Relaxed surfaces of Gd6RuBi2 (P-62m)

Miller indices refer to the conventional cell with roughly a = 8.4 Å, c = 4.3 Å. A slab's termination, or an adsorbate's site, needn't be the most stable one. Unless it was free, the lattice is the bulk crystal's, which may come from another functional.

A (11-20) slab (6 Bi, 18 Gd and 3 Ru atoms, net moment 143.2 μB), relaxed in r2SCAN with the first 9 atoms held:
27
Lattice="4.1281 0 0 0 14.707 0 0 0 26.8786" pbc="T T F"
Gd 2.064 7.354 11.936
Gd 0 4.393 12.232
Gd 0 10.314 12.232
Gd 0 0 13.113
Bi 2.064 2.451 13.941
Ru 0 7.354 13.941
Bi 2.064 12.256 13.941
Gd 2.064 5.617 14.943
Gd 2.064 9.09 14.943
Gd 2.064 0 7.535
Gd 0 2.871 8.199
Gd 0 11.836 8.199
Gd 0 7.354 9.208
Ru 0 0 9.324
Bi 2.064 4.903 9.658
Bi 2.064 9.804 9.658
Gd 2.064 1.71 10.703
Gd 2.064 12.997 10.703
Gd 2.064 0 16.201
Gd 0 2.951 16.479
Gd 0 11.756 16.479
Gd 0 7.354 17.387
Bi 2.064 4.885 18.107
Bi 2.064 9.822 18.107
Ru 0 0 18.204
Gd 2.064 1.743 19.173
Gd 2.064 12.964 19.173

A (21-30) slab (8 Bi, 24 Gd and 4 Ru atoms, net moment 191.4 μB), relaxed in r2SCAN with the first 12 atoms held:
36
Lattice="4.1281 0 0 0 22.4653 0 0 0 27.2683" pbc="T T F"
Gd 0 20.84 11.588
Bi 2.064 6.419 11.781
Ru 0 1.605 12.707
Gd 0 12.212 13.249
Gd 0 16.693 13.284
Gd 2.064 3.499 13.363
Gd 2.064 9.249 13.517
Bi 2.064 19.256 13.633
Gd 2.064 0.089 14.02
Gd 0 6.398 14.368
Bi 2.064 14.442 14.56
Ru 0 9.628 15.486
Gd 2.064 15.864 7.806
Gd 0 18.786 7.951
Gd 0 12.989 8.916
Bi 2.064 20.87 9.112
Ru 0 15.75 9.646
Gd 2.064 1.29 10.647
Gd 2.064 17.904 10.606
Gd 0 4.21 10.68
Gd 0 8.746 10.823
Bi 2.064 11.242 10.802
Gd 2.064 14.56 11.234
Gd 0 20.237 16.037
Gd 0 2.27 16.123
Gd 2.064 11.568 16.082
Bi 2.064 4.82 16.327
Gd 2.064 17.307 16.312
Gd 2.064 8.146 16.871
Gd 0 14.484 17.121
Bi 2.064 22.453 17.263
Ru 0 17.765 18.277
Gd 0 10.605 18.622
Gd 2.064 19.613 18.92
Bi 2.064 12.967 19.102
Gd 2.064 16.21 19.549

A (0001) slab (6 Bi, 18 Gd and 3 Ru atoms, net moment 145.1 μB), relaxed in r2SCAN with the first 9 atoms held:
27
Lattice="8.4911 0 0 -4.2455 7.3535 0 0 0 25.7003" pbc="T T F"
Ru 0 0 11.818
Gd 3.418 0 11.818
Gd -1.709 2.96 11.818
Gd 2.537 4.393 11.818
Gd 6.486 0 13.882
Gd 1.003 1.736 13.882
Bi 4.246 2.451 13.882
Bi 0 4.902 13.882
Gd -3.243 5.617 13.882
Gd 2.789 0 7.705
Gd -1.395 2.415 7.705
Gd 2.851 4.938 7.705
Ru 0 0 8.232
Bi 4.246 2.451 9.413
Bi 0 4.902 9.413
Gd 6.385 0 9.987
Gd 1.053 1.824 9.987
Gd -3.192 5.529 9.987
Gd 3.448 0 15.96
Gd -1.724 2.986 15.96
Gd 2.521 4.367 15.96
Ru 0 0 16.144
Gd 6.369 0 17.889
Gd 1.061 1.837 17.889
Gd -3.185 5.516 17.889
Bi 4.246 2.451 18.093
Bi 0 4.902 18.093
